Relaxed point defects in TlDyP2Se6 (P21)

Each is one defect in a periodic cell, named by the atoms that it adds and removes. Nearby atoms may have rearranged, and its site needn't be the most stable one. Unless it was free, the lattice is the bulk crystal's, which may come from another functional.

One Dy vacancy (Dy5P12Se36Tl6, charge -3), relaxed in r2SCAN+rVV10:
59
Lattice="6.7501 7.5198 0.0135 6.5805 0 10.1815 6.9197 -7.5198 -10.1546" pbc="T T T"
Se 10.787 -3.109 -8.435
P 12.389 -1.595 -8.367
Se 6.235 -5.903 -7.431
P 11.521 0.054 -7.14
Se 11.198 -0.687 -5.162
Se 9.158 -4.511 -5.072
Tl 8.043 0.004 -5.1
Tl 14.786 0.014 -5.132
Tl 5.692 -3.728 -5.019
Tl 12.236 -3.795 -4.859
P 8.898 -3.712 -3.064
P 8.904 3.838 -3.013
Se 7.45 -2.142 -2.889
Se 14.206 -2.122 -2.705
Se 12.96 -6.151 -2.635
Se 6.19 1.463 -2.597
Se 12.898 1.461 -2.648
Se 10.732 -3.177 -1.97
P 8.097 2.152 -1.782
P 14.748 2.201 -1.768
Se 10.658 4.465 -1.773
Se 2.934 0.678 -1.706
Se 9.65 0.667 -1.681
Se 16.365 0.654 -1.709
Se 12.647 -0.627 -0.154
Se 5.836 -0.666 -0.142
Se 19.425 -0.608 -0.136
Dy 11.521 -5.358 -0.004
Dy 15.397 -1.635 0.017
Dy 11.608 2.101 0.048
Dy 8.754 5.879 0.007
Dy 4.882 2.025 0.051
Se 14.335 3.161 0.137
Se 14.329 -4.404 0.168
Se 7.62 3.146 0.163
Se 10.619 -3.099 1.739
P 5.461 -1.608 1.823
P 12.167 -1.603 1.808
Se 2.81 0.692 1.834
Se 16.37 0.699 1.783
Se 10.589 4.391 1.78
Se 9.636 0.809 1.931
Se 14.085 -2.268 2.65
Se 7.302 5.185 2.666
Se 7.183 -2.374 2.839
Se 6.008 1.635 2.794
Se 12.906 1.632 2.762
P 11.373 0.114 3.048
P 4.564 0.026 3.055
Tl 7.971 -0.045 4.893
Se 11.129 -0.648 5.049
Se 11.005 6.834 5.064
Se 9.022 3.11 5.156
Se 15.759 3.183 5.153
Tl 12.247 3.734 5.17
P 8.738 3.816 7.144
Se 14.074 5.461 7.463
P 7.87 2.153 8.369
Se 10.455 4.425 8.434

One Tl vacancy (Dy6P12Se36Tl5, charge -1), loosely relaxed in r2SCAN+rVV10:
59
Lattice="6.7501 7.5198 0.0135 6.5805 0 10.1815 6.9197 -7.5198 -10.1546" pbc="T T T"
Se 10.781 -3.096 -8.421
P 12.399 -1.588 -8.334
Se 6.225 -5.888 -7.39
P 11.514 0.058 -7.103
Tl 8.051 0.017 -5.164
Se 11.167 -0.675 -5.136
Se 9.201 -4.482 -4.998
Tl 5.685 -3.839 -4.973
Tl 12.383 -3.703 -4.954
P 8.92 -3.715 -3.045
P 8.912 3.827 -3.02
Se 14.288 -2.028 -2.787
Se 7.484 -2.11 -2.728
Se 12.908 -6.053 -2.611
Se 12.92 1.423 -2.607
Se 6.163 1.459 -2.628
P 8.034 2.173 -1.79
P 14.788 2.16 -1.787
Se 10.639 -3.09 -1.747
Se 9.648 0.664 -1.727
Se 16.408 0.667 -1.699
Se 10.633 4.448 -1.743
Se 5.922 -0.616 -0.157
Se 12.661 -0.627 -0.152
Se 19.395 -0.628 -0.129
Dy 8.684 -1.66 -0.007
Dy 15.44 -1.653 -0.015
Dy 4.812 2.096 0.036
Dy 11.592 2.105 0.022
Dy 8.665 5.872 0.024
Dy 11.573 -5.429 0.07
Se 14.358 -4.398 0.185
Se 7.604 3.117 0.179
Se 14.359 3.122 0.178
Se 10.608 -3.098 1.759
P 5.468 -1.567 1.814
P 12.216 -1.587 1.818
Se 2.86 0.67 1.754
Se 9.609 0.679 1.788
Se 16.356 0.659 1.798
Se 10.624 4.424 1.751
Se 7.316 -2.314 2.665
Se 14.061 -2.319 2.683
Se 7.332 5.256 2.693
Se 6.014 1.666 2.77
Se 12.771 1.658 2.773
P 4.568 0.06 3.059
P 11.337 0.05 3.058
Se 11.037 -0.712 5.025
Tl 7.843 0.02 5.01
Se 10.974 6.839 5.025
Se 9.038 3.086 5.162
Se 15.795 3.126 5.169
Tl 12.174 3.795 5.198
P 8.74 3.848 7.137
Se 14.045 5.411 7.466
Se 9.462 0.664 8.445
P 7.862 2.191 8.367
Se 10.482 4.423 8.417

One Tl vacancy (Dy6P12Se36Tl5, charge -3), loosely relaxed in r2SCAN+rVV10:
59
Lattice="6.7501 7.5198 0.0135 6.5805 0 10.1815 6.9197 -7.5198 -10.1546" pbc="T T T"
Se 10.807 -3.104 -8.415
P 12.396 -1.578 -8.324
Se 6.24 -5.897 -7.332
P 11.524 0.05 -7.056
Tl 8.018 -0.04 -5.345
Tl 5.75 -3.665 -5.119
Se 11.188 -0.676 -5.087
Se 9.331 -4.346 -4.935
Tl 12.469 -3.677 -4.929
P 8.999 -3.611 -2.967
P 8.884 3.825 -3.001
Se 14.331 -2.023 -2.753
Se 12.977 1.657 -2.836
Se 7.567 -2.003 -2.708
Se 12.871 -6.018 -2.575
Se 6.175 1.409 -2.616
Se 9.678 0.656 -1.763
P 8.051 2.135 -1.783
P 14.778 2.257 -1.815
Se 10.594 4.48 -1.734
Se 10.706 -2.997 -1.585
Se 16.428 0.776 -1.638
Se 13.064 -0.235 -0.205
Se 5.915 -0.638 -0.124
Se 19.364 -0.549 -0.096
Dy 11.632 2.068 -0.063
Dy 15.432 -1.599 0.001
Dy 4.809 2.066 0.035
Dy 8.616 5.856 0.021
Dy 8.712 -1.702 0.124
Se 14.287 3.189 0.147
Se 14.374 -4.38 0.212
Se 7.592 3.069 0.195
Dy 11.471 -5.271 0.25
P 12.1 -1.887 1.464
Se 9.611 0.614 1.724
Se 2.836 0.673 1.747
Se 10.586 4.394 1.731
P 5.41 -1.587 1.838
Se 16.34 0.606 1.88
Se 10.259 -3.324 2.12
Se 13.998 -2.374 2.587
Se 7.254 -2.361 2.692
Se 12.734 1.566 2.71
Se 7.344 5.27 2.685
P 11.395 -0.172 2.838
Se 5.981 1.627 2.81
P 4.517 0.031 3.08
Se 11.058 -0.715 4.904
Tl 7.907 -0.057 5.023
Se 10.913 6.78 5.032
Tl 12.18 3.658 5.15
Se 9.042 3.029 5.179
Se 15.805 3.206 5.168
P 8.753 3.823 7.155
Se 13.973 5.377 7.503
Se 9.433 0.636 8.443
P 7.84 2.188 8.39
Se 10.511 4.377 8.413

One P vacancy (Dy6P11Se36Tl6, charge +1), loosely relaxed in r2SCAN+rVV10:
59
Lattice="6.7501 7.5198 0.0135 6.5805 0 10.1815 6.9197 -7.5198 -10.1546" pbc="T T T"
Se 10.78 -3.148 -8.438
P 12.379 -1.628 -8.343
Se 6.181 -5.903 -7.4
P 11.488 0.011 -7.122
Tl 14.843 0.013 -5.2
Tl 8.08 0.094 -5.21
Tl 12.32 -3.876 -5.053
Se 11.203 -0.739 -5.141
Tl 5.552 -3.721 -5.033
Se 9.069 -3.747 -3.222
P 8.924 3.838 -3.051
Se 7.538 -2.093 -2.784
Se 14.182 -2.117 -2.802
Se 6.194 1.431 -2.674
Se 12.905 1.43 -2.665
Se 12.894 -6.106 -2.623
P 14.767 2.075 -1.795
P 8.056 2.172 -1.828
Se 10.663 4.448 -1.79
Se 16.403 0.605 -1.745
Se 9.664 0.659 -1.745
Se 10.672 -3.093 -1.606
Se 5.911 -0.648 -0.226
Se 12.677 -0.639 -0.152
Se 19.397 -0.684 -0.135
Dy 11.591 -5.481 0.049
Dy 15.435 -1.699 -0.02
Dy 8.684 -1.622 0.02
Dy 4.833 2.091 -0.036
Dy 11.565 2.11 0.021
Dy 8.688 5.856 -0.037
Se 7.619 3.106 0.136
Se 14.373 3.121 0.105
Se 14.352 -4.426 0.159
Se 10.654 -3.089 1.731
P 5.47 -1.614 1.745
Se 2.868 0.665 1.729
Se 10.599 4.416 1.726
P 12.255 -1.577 1.826
Se 16.338 0.637 1.791
Se 9.622 0.675 1.785
Se 7.308 -2.36 2.62
Se 14.106 -2.321 2.668
Se 6.09 1.621 2.677
Se 7.293 5.181 2.717
Se 12.789 1.694 2.752
P 4.617 0.054 2.968
P 11.369 0.074 3.042
Se 11.074 -0.658 5.025
Tl 7.905 -0.029 4.984
Se 11.061 6.904 4.989
Se 8.977 3.084 5.106
Se 15.806 3.158 5.126
Tl 12.131 3.768 5.194
P 8.703 3.809 7.095
Se 14.04 5.403 7.434
P 7.851 2.155 8.343
Se 10.456 4.419 8.348
Se 9.468 0.651 8.387

One P vacancy (Dy6P11Se36Tl6, charge -1), loosely relaxed in r2SCAN+rVV10:
59
Lattice="6.7501 7.5198 0.0135 6.5805 0 10.1815 6.9197 -7.5198 -10.1546" pbc="T T T"
Se 10.799 -3.099 -8.446
P 12.397 -1.575 -8.37
Se 6.218 -5.85 -7.396
P 11.5 0.088 -7.166
Se 11.153 -0.648 -5.187
Tl 7.995 -0.002 -5.156
Tl 14.755 -0.023 -5.219
Tl 5.474 -3.763 -4.932
Tl 11.811 -3.712 -4.368
Se 8.553 -4.038 -3.759
P 8.905 3.816 -3.038
Se 7.514 -2.158 -2.843
Se 14.239 -2.135 -2.793
Se 6.179 1.462 -2.657
Se 12.983 -6.13 -2.635
Se 12.801 1.245 -2.61
P 14.723 2.09 -2.01
Se 9.644 0.63 -1.762
Se 16.409 0.663 -1.798
P 8.052 2.157 -1.805
Se 10.655 4.41 -1.791
Se 10.855 -3.107 -1.458
Se 6.002 -0.626 -0.225
Dy 8.859 -1.799 -0.106
Se 12.753 -0.609 -0.076
Se 19.419 -0.599 -0.138
Se 14.323 3.12 -0.072
Dy 11.553 -5.28 -0.004
Dy 15.469 -1.651 -0.025
Dy 4.861 2.086 -0.003
Dy 11.587 2.06 -0.004
Dy 8.682 5.86 -0.021
Se 14.433 -4.418 0.157
Se 7.637 3.095 0.165
P 5.519 -1.6 1.727
Se 2.892 0.652 1.712
Se 16.355 0.713 1.748
Se 10.637 4.427 1.688
Se 9.651 0.623 1.775
Se 10.664 -3.093 1.944
P 12.287 -1.602 1.872
Se 7.339 -2.38 2.594
Se 14.158 -2.34 2.697
Se 12.816 1.72 2.732
Se 7.315 5.201 2.674
Se 6.013 1.704 2.781
P 4.635 0.053 2.973
P 11.41 0.088 3.041
Tl 7.915 0.01 4.927
Se 11.109 -0.589 5.047
Se 11.028 6.854 4.968
Se 9.076 3.087 5.104
Se 15.714 3.108 5.142
Tl 12.23 3.777 5.165
P 8.776 3.796 7.088
Se 14.062 5.419 7.45
P 7.917 2.15 8.346
Se 9.527 0.639 8.404
Se 10.497 4.432 8.369

One P vacancy (Dy6P11Se36Tl6, charge -3), loosely relaxed in r2SCAN+rVV10:
59
Lattice="6.7501 7.5198 0.0135 6.5805 0 10.1815 6.9197 -7.5198 -10.1546" pbc="T T T"
Se 10.795 -3.061 -8.449
P 12.449 -1.59 -8.328
Se 6.318 -5.851 -7.452
P 11.613 0.099 -7.11
Se 11.402 -0.538 -5.08
Tl 8.096 -0.294 -5.091
Tl 14.778 0.384 -4.865
Tl 5.547 -3.913 -4.844
Se 8.611 -3.383 -4.571
Tl 11.612 -3.729 -4.467
P 8.865 3.783 -3.043
Se 7.428 -2.329 -2.783
Se 14.247 -2.131 -2.837
Se 12.96 -6.15 -2.624
Se 6.13 1.463 -2.646
Se 12.957 1.47 -2.517
P 8.231 -5.013 -1.935
Se 9.62 0.614 -1.774
P 8.024 2.121 -1.811
Se 10.602 4.402 -1.778
Se 10.694 -3.287 -1.562
Se 16.415 0.622 -1.632
Se 6.01 -0.655 -0.205
Se 12.641 -0.635 -0.233
Dy 8.801 -1.887 -0.115
Dy 15.437 -1.597 -0.073
Se 19.46 -0.636 -0.109
Dy 11.517 -5.38 0.001
Dy 4.839 2.086 -0.008
Dy 11.694 2.062 -0.025
Dy 8.675 5.825 -0.002
Se 14.407 -4.395 0.118
Se 14.385 3.042 0.246
Se 7.608 3.081 0.16
P 12.206 -1.634 1.739
Se 2.875 0.641 1.696
Se 9.628 0.602 1.72
Se 10.672 4.407 1.701
P 5.527 -1.59 1.77
Se 10.621 -3.154 1.869
Se 16.4 0.694 1.895
Se 14.083 -2.324 2.559
Se 7.317 -2.287 2.736
Se 12.799 1.605 2.745
Se 7.364 5.196 2.708
Se 5.973 1.714 2.775
P 11.352 0.006 2.997
P 4.601 0.056 2.981
Se 11.057 -0.742 4.979
Tl 7.892 0.05 4.97
Se 11.011 6.842 4.969
Se 9.115 3.072 5.102
Tl 12.269 3.727 5.138
Se 15.658 3.038 5.156
P 8.771 3.789 7.079
Se 14.039 5.408 7.442
P 7.895 2.143 8.329
Se 9.511 0.625 8.41
Se 10.479 4.409 8.388

One P vacancy (Dy6P11Se36Tl6, charge -5), loosely relaxed in r2SCAN+rVV10:
59
Lattice="6.7501 7.5198 0.0135 6.5805 0 10.1815 6.9197 -7.5198 -10.1546" pbc="T T T"
Se 10.797 -3.032 -8.525
P 12.451 -1.565 -8.334
Se 6.147 -5.83 -7.381
P 11.501 0.06 -7.125
Se 11.181 -0.714 -5.165
Tl 8.029 -0.214 -5.077
Se 9.085 -4.255 -5.049
Tl 12.041 -3.778 -4.807
Tl 5.732 -3.925 -4.732
Tl 14.801 0.394 -4.746
P 8.868 3.825 -2.994
P 8.655 -4.093 -2.77
Se 14.245 -2.166 -2.804
Se 7.481 -2.122 -2.725
Se 12.902 -6.131 -2.579
Se 12.832 1.434 -2.637
Se 6.121 1.483 -2.616
Se 10.669 -3.138 -1.856
Se 9.634 0.703 -1.769
P 8.025 2.143 -1.77
Se 10.612 4.484 -1.767
Se 16.505 0.532 -1.727
Se 2.894 0.628 -1.708
Se 12.71 -0.616 -0.278
Dy 15.538 -1.494 -0.189
Dy 11.973 2.149 -0.162
Dy 11.298 -5.403 -0.099
Dy 8.72 -1.802 -0.121
Se 5.947 -0.571 -0.104
Se 19.558 -0.558 -0.057
Dy 4.793 2.099 0.039
Se 14.339 -4.362 0.142
Dy 8.696 5.837 0.059
Se 7.566 3.122 0.191
Se 14.464 3.221 0.183
Se 10.593 -3.071 1.727
P 12.256 -1.61 1.739
Se 9.681 0.703 1.692
Se 10.723 4.432 1.727
Se 2.819 0.671 1.782
Se 16.314 0.652 1.828
P 5.515 -1.512 1.874
Se 14.019 -2.394 2.709
Se 12.912 1.609 2.697
Se 5.941 1.743 2.824
Se 7.324 5.189 2.758
Se 7.304 -2.144 2.87
P 11.387 0.063 2.945
P 4.549 0.091 3.075
Se 11.035 -0.69 4.924
Tl 7.883 0.079 5.05
Se 9.105 3.068 5.11
Tl 12.293 3.709 5.102
Se 11.01 6.861 5.06
Se 15.731 3.108 5.202
P 8.764 3.767 7.102
Se 14.009 5.426 7.48
P 7.855 2.158 8.379
Se 10.51 4.34 8.362

One P vacancy (Dy6P11Se36Tl6, charge -2, atomic moments summing to 0.6 μB), loosely relaxed in r2SCAN+rVV10:
59
Lattice="6.7501 7.5198 0.0135 6.5805 0 10.1815 6.9197 -7.5198 -10.1546" pbc="T T T"
Se 10.795 -3.085 -8.443
P 12.423 -1.591 -8.331
Se 6.237 -5.854 -7.399
P 11.536 0.078 -7.131
Se 11.242 -0.626 -5.13
Tl 8.018 -0.072 -5.137
Tl 14.721 0.123 -5.054
Tl 5.493 -3.839 -4.871
Tl 11.743 -3.767 -4.505
Se 8.584 -3.82 -4.236
P 8.879 3.823 -3.028
Se 7.498 -2.177 -2.907
Se 14.227 -2.146 -2.794
Se 12.979 -6.147 -2.617
Se 12.943 1.389 -2.559
Se 6.171 1.466 -2.642
P 8.184 -5.219 -1.994
Se 9.655 0.644 -1.786
P 8.054 2.153 -1.799
Se 10.634 4.425 -1.786
Se 16.43 0.604 -1.708
Se 10.759 -3.216 -1.56
Se 5.999 -0.631 -0.215
Dy 8.841 -1.845 -0.146
Se 12.704 -0.643 -0.139
Se 19.444 -0.631 -0.106
Dy 11.527 -5.334 -0.005
Dy 15.449 -1.645 -0.038
Dy 4.849 2.086 0.003
Dy 11.662 2.062 -0.023
Dy 8.682 5.841 -0.005
Se 14.341 3.105 0.105
Se 14.419 -4.423 0.154
Se 7.622 3.087 0.176
Se 9.648 0.621 1.73
Se 2.872 0.654 1.717
Se 10.662 4.428 1.691
P 5.529 -1.582 1.755
P 12.249 -1.618 1.829
Se 16.367 0.678 1.813
Se 10.636 -3.108 1.899
Se 14.113 -2.352 2.665
Se 7.328 -2.319 2.68
Se 12.819 1.673 2.733
Se 7.335 5.201 2.722
Se 5.993 1.712 2.793
P 4.611 0.061 2.983
P 11.379 0.065 3.014
Se 11.079 -0.635 5.009
Tl 7.898 0.028 4.952
Se 11.01 6.864 4.976
Se 9.079 3.082 5.111
Tl 12.239 3.763 5.144
Se 15.659 3.102 5.157
P 8.766 3.79 7.093
Se 14.034 5.425 7.46
P 7.912 2.14 8.35
Se 9.527 0.628 8.413
Se 10.494 4.417 8.374

One P vacancy (Dy6P11Se36Tl6, charge -4, atomic moments summing to 0.6 μB), loosely relaxed in r2SCAN+rVV10:
59
Lattice="6.7501 7.5198 0.0135 6.5805 0 10.1815 6.9197 -7.5198 -10.1546" pbc="T T T"
Se 10.783 -3.061 -8.476
P 12.441 -1.598 -8.309
Se 6.197 -5.858 -7.385
P 11.527 0.056 -7.099
Se 11.202 -0.691 -5.118
Tl 5.706 -3.722 -4.985
Tl 8.043 -0.228 -5.034
Se 8.867 -4.424 -4.857
Tl 14.761 0.232 -4.844
Tl 11.806 -3.833 -4.657
P 8.894 3.835 -3.013
Se 14.224 -2.217 -2.77
Se 7.396 -2.16 -2.659
Se 13.013 1.805 -2.734
Se 12.924 -6.171 -2.565
P 8.295 -4.272 -2.555
Se 6.177 1.454 -2.618
Se 10.553 -3.236 -1.761
Se 9.691 0.685 -1.802
P 8.067 2.153 -1.794
Se 10.609 4.503 -1.756
Se 2.925 0.599 -1.704
Se 16.473 0.562 -1.723
Se 12.737 -0.589 -0.293
Dy 15.563 -1.519 -0.179
Dy 11.361 -5.418 -0.093
Dy 8.732 -1.744 -0.113
Se 5.96 -0.556 -0.102
Se 19.497 -0.619 -0.061
Dy 11.893 2.186 -0.144
Dy 4.802 2.1 0.048
Se 14.479 3.214 0.042
Se 14.371 -4.404 0.149
Dy 8.679 5.833 0.07
Se 7.604 3.09 0.182
Se 10.652 -3.028 1.742
P 12.277 -1.543 1.698
Se 9.73 0.774 1.655
Se 10.73 4.42 1.735
Se 2.838 0.658 1.794
Se 16.364 0.656 1.83
P 5.524 -1.518 1.854
Se 14.099 -2.292 2.582
Se 12.96 1.682 2.655
Se 7.354 -2.178 2.774
Se 5.953 1.741 2.843
Se 7.328 5.152 2.751
P 11.437 0.144 2.914
P 4.571 0.081 3.081
Se 11.074 -0.573 4.896
Tl 7.856 0.071 5.038
Se 9.108 3.058 5.117
Tl 12.282 3.73 5.12
Se 11.017 6.852 5.069
Se 15.749 3.103 5.186
P 8.765 3.744 7.111
Se 14.017 5.412 7.48
P 7.882 2.12 8.385
Se 10.522 4.341 8.358

One Se vacancy (Dy6P12Se35Tl6, charge -2), loosely relaxed in r2SCAN+rVV10:
59
Lattice="6.7501 7.5198 0.0135 6.5805 0 10.1815 6.9197 -7.5198 -10.1546" pbc="T T T"
P 12.206 -1.883 -8.646
Se 10.432 -3.339 -7.993
Se 6.145 -5.946 -7.414
P 11.542 -0.151 -7.289
Tl 14.737 -0.095 -5.35
Se 11.225 -0.705 -5.213
Tl 12.419 -3.645 -5.128
Tl 8.084 -0.066 -5.118
Tl 5.498 -3.863 -4.941
P 9.01 -3.795 -3.155
P 8.903 3.817 -3.011
Se 12.972 -5.842 -2.824
Se 7.502 -2.212 -2.755
Se 14.298 -2.01 -2.714
Se 12.959 1.398 -2.601
Se 6.119 1.5 -2.589
P 8.007 2.181 -1.771
P 14.857 2.165 -1.82
Se 10.677 4.401 -1.796
Se 10.609 -3.12 -1.687
Se 16.438 0.619 -1.696
Se 9.616 0.65 -1.733
Se 5.875 -0.566 -0.157
Se 12.655 -0.669 -0.096
Se 19.852 -0.209 -0.14
Dy 11.597 -5.456 0.001
Dy 8.652 -1.693 -0.025
Dy 11.603 2.065 0.02
Dy 8.684 5.929 0.004
Se 14.292 -4.335 0.168
Dy 15.466 -1.692 0.162
Dy 4.716 2.241 0.179
Se 7.611 3.145 0.195
Se 14.359 3.088 0.162
Se 10.635 4.406 1.744
Se 10.581 -3.123 1.794
P 5.466 -1.584 1.794
Se 2.824 0.618 1.846
Se 16.338 0.623 1.785
Se 9.6 0.68 1.778
P 12.176 -1.614 1.873
Se 7.204 5.135 2.613
Se 14.035 -2.381 2.724
Se 7.323 -2.284 2.663
Se 6.056 1.636 2.768
Se 12.774 1.636 2.8
P 4.599 0.049 3.054
P 11.313 0.05 3.073
Se 11.016 -0.695 5.052
Tl 7.872 0.103 5.072
Se 11.067 6.896 5.074
Se 15.737 3.075 5.17
Se 9.132 3.214 5.216
Tl 12.275 3.802 5.216
P 8.81 3.908 7.224
Se 14.078 5.444 7.502
P 7.857 2.253 8.368
Se 9.503 0.756 8.476
Se 10.533 4.524 8.575

One Se vacancy (Dy6P12Se35Tl6, charge -4), loosely relaxed in r2SCAN+rVV10:
59
Lattice="6.7501 7.5198 0.0135 6.5805 0 10.1815 6.9197 -7.5198 -10.1546" pbc="T T T"
P 12.619 -1.668 -8.366
Se 10.36 -3.268 -8.197
Se 6.097 -5.673 -7.328
P 11.623 0.012 -7.197
Tl 14.951 0.536 -5.282
Tl 12.355 -3.535 -5.171
Se 11.184 -0.565 -5.155
Tl 8.059 -0.088 -5.182
Tl 5.373 -3.743 -4.893
P 9.054 -3.814 -3.199
Se 14.307 -1.999 -2.886
Se 12.896 -5.987 -2.803
Se 7.539 -2.228 -2.821
P 8.844 3.578 -2.815
Se 12.981 1.404 -2.626
Se 6.266 1.376 -2.478
Se 9.892 0.41 -1.974
P 14.874 2.177 -1.847
Se 10.659 -3.15 -1.728
Se 16.447 0.622 -1.689
Se 10.652 4.319 -1.715
P 8.184 1.903 -1.428
Se 5.866 -0.611 -0.195
Dy 8.705 -1.618 -0.136
Se 12.745 -0.733 -0.072
Se 19.633 -0.322 -0.058
Dy 11.583 1.983 -0.071
Dy 11.515 -5.387 0.056
Se 14.235 -4.371 0.067
Dy 15.539 -1.721 0.119
Dy 4.718 2.239 0.139
Se 14.364 3.13 0.106
Dy 8.653 5.852 0.051
Se 7.015 3.718 0.402
Se 10.52 -3.054 1.743
Se 9.526 0.726 1.661
Se 10.605 4.336 1.743
P 5.443 -1.661 1.751
Se 2.838 0.605 1.795
Se 16.373 0.637 1.826
P 12.221 -1.636 1.905
Se 14.235 -2.512 2.605
Se 7.312 -2.333 2.623
Se 6.034 1.591 2.738
Se 12.742 1.641 2.724
P 4.593 -0.021 3.014
P 11.267 0.064 2.968
Se 7.461 5.642 3.184
Se 10.944 -0.623 4.975
Se 11.028 6.743 5.007
Tl 7.78 -0.034 5.058
Se 9.108 3.071 5.158
Se 15.692 2.967 5.297
Tl 12.311 3.611 5.337
P 8.759 3.857 7.117
Se 14.096 5.308 7.487
P 7.802 2.209 8.289
Se 9.428 0.709 8.45
Se 10.511 4.422 8.403

One Se vacancy (Dy6P12Se35Tl6, charge -1, atomic moments summing to 0.6 μB), loosely relaxed in r2SCAN+rVV10:
59
Lattice="6.7501 7.5198 0.0135 6.5805 0 10.1815 6.9197 -7.5198 -10.1546" pbc="T T T"
P 12.422 -1.692 -8.415
Se 10.614 -3.184 -8.32
Se 6.182 -5.871 -7.384
P 11.556 -0.028 -7.156
Tl 14.807 0.032 -5.198
Se 11.231 -0.698 -5.139
Tl 8.063 -0.051 -5.118
Tl 12.431 -3.714 -5.029
Tl 5.513 -3.78 -4.916
P 9.017 -3.798 -3.154
P 8.896 3.82 -3.011
Se 7.529 -2.197 -2.76
Se 12.911 -5.998 -2.708
Se 14.239 -2.07 -2.749
Se 12.936 1.431 -2.601
Se 6.141 1.477 -2.61
P 8.012 2.184 -1.767
P 14.833 2.188 -1.816
Se 10.653 4.419 -1.773
Se 10.624 -3.136 -1.682
Se 16.406 0.624 -1.675
Se 9.617 0.66 -1.718
Se 5.897 -0.607 -0.173
Se 12.642 -0.663 -0.115
Se 19.551 -0.468 -0.13
Dy 11.548 -5.426 0.04
Dy 8.675 -1.692 -0.017
Dy 11.602 2.075 0.029
Dy 8.683 5.898 0.008
Dy 15.444 -1.675 0.074
Dy 4.76 2.156 0.067
Se 14.308 -4.397 0.161
Se 7.589 3.146 0.195
Se 14.364 3.1 0.17
Se 10.629 4.411 1.736
Se 10.588 -3.111 1.809
P 5.471 -1.587 1.789
Se 16.364 0.635 1.836
Se 2.829 0.655 1.787
Se 9.604 0.68 1.79
P 12.199 -1.61 1.863
Se 14.072 -2.364 2.688
Se 7.314 -2.301 2.674
Se 6.027 1.655 2.741
Se 12.791 1.645 2.783
Se 7.365 5.217 2.774
P 4.585 0.058 3.02
P 11.333 0.06 3.065
Tl 7.868 0.05 5.021
Se 11.044 6.888 5.034
Se 11.03 -0.66 5.055
Se 15.747 3.083 5.178
Se 9.038 3.152 5.154
Tl 12.224 3.78 5.201
P 8.76 3.849 7.159
Se 14.056 5.431 7.471
Se 9.465 0.69 8.448
P 7.836 2.2 8.353
Se 10.482 4.468 8.443

One interstitial Dy atom (Dy7P12Se36Tl6, charge +3), loosely relaxed in r2SCAN+rVV10:
61
Lattice="6.7501 7.5198 0.0135 6.5805 0 10.1815 6.9197 -7.5198 -10.1546" pbc="T T T"
Se 10.725 -3.096 -8.261
P 12.397 -1.594 -8.272
Se 6.129 -5.807 -7.387
P 11.562 0.058 -7.04
Dy 9.206 -1.971 -5.809
Tl 14.946 -0.18 -5.161
Tl 7.81 0.703 -5.095
Se 9.514 -4.67 -4.988
Tl 12.751 -3.944 -4.955
Se 11.463 -0.644 -4.964
Tl 5.438 -3.825 -4.884
Se 7.742 -2.117 -3.191
P 9.074 -3.837 -3.01
P 8.848 3.916 -3.014
Se 14.26 -2.146 -2.676
Se 6.16 1.501 -2.696
Se 12.91 -6.137 -2.573
Se 12.968 1.417 -2.633
Se 2.926 0.601 -1.769
Se 9.644 0.717 -1.784
P 14.811 2.119 -1.756
P 8.018 2.219 -1.818
Se 10.637 4.487 -1.821
Se 10.723 -3.1 -1.742
Se 16.424 0.615 -1.577
Se 5.902 -0.667 -0.291
Se 19.319 -0.651 -0.07
Se 12.656 -0.618 -0.149
Dy 11.611 -5.389 0.024
Dy 15.402 -1.753 0.014
Dy 8.702 -1.562 -0.038
Dy 4.804 2.037 0.029
Dy 11.561 2.153 -0.025
Dy 8.668 5.886 -0.013
Se 7.578 3.13 0.146
Se 14.366 3.215 0.118
Se 14.385 -4.499 0.18
Se 10.485 -3.073 1.721
P 5.457 -1.597 1.703
Se 10.593 4.422 1.706
P 12.064 -1.554 1.782
Se 2.835 0.68 1.799
Se 9.598 0.732 1.774
Se 16.161 0.405 2.202
Se 13.795 -2.627 2.593
Se 7.311 -2.312 2.553
Se 6.085 1.615 2.664
Se 12.762 1.699 2.737
Se 7.321 5.149 2.672
P 4.624 0.044 2.972
P 11.31 0.106 3.066
Se 4.393 -0.651 4.982
Se 11.078 -0.654 5.039
Tl 7.887 -0.042 4.972
Se 15.673 3.311 5.1
Se 9.102 3.092 5.189
Tl 12.164 3.9 5.159
P 8.784 3.774 7.193
Se 13.979 5.478 7.489
P 7.893 2.092 8.369
Se 10.494 4.389 8.502
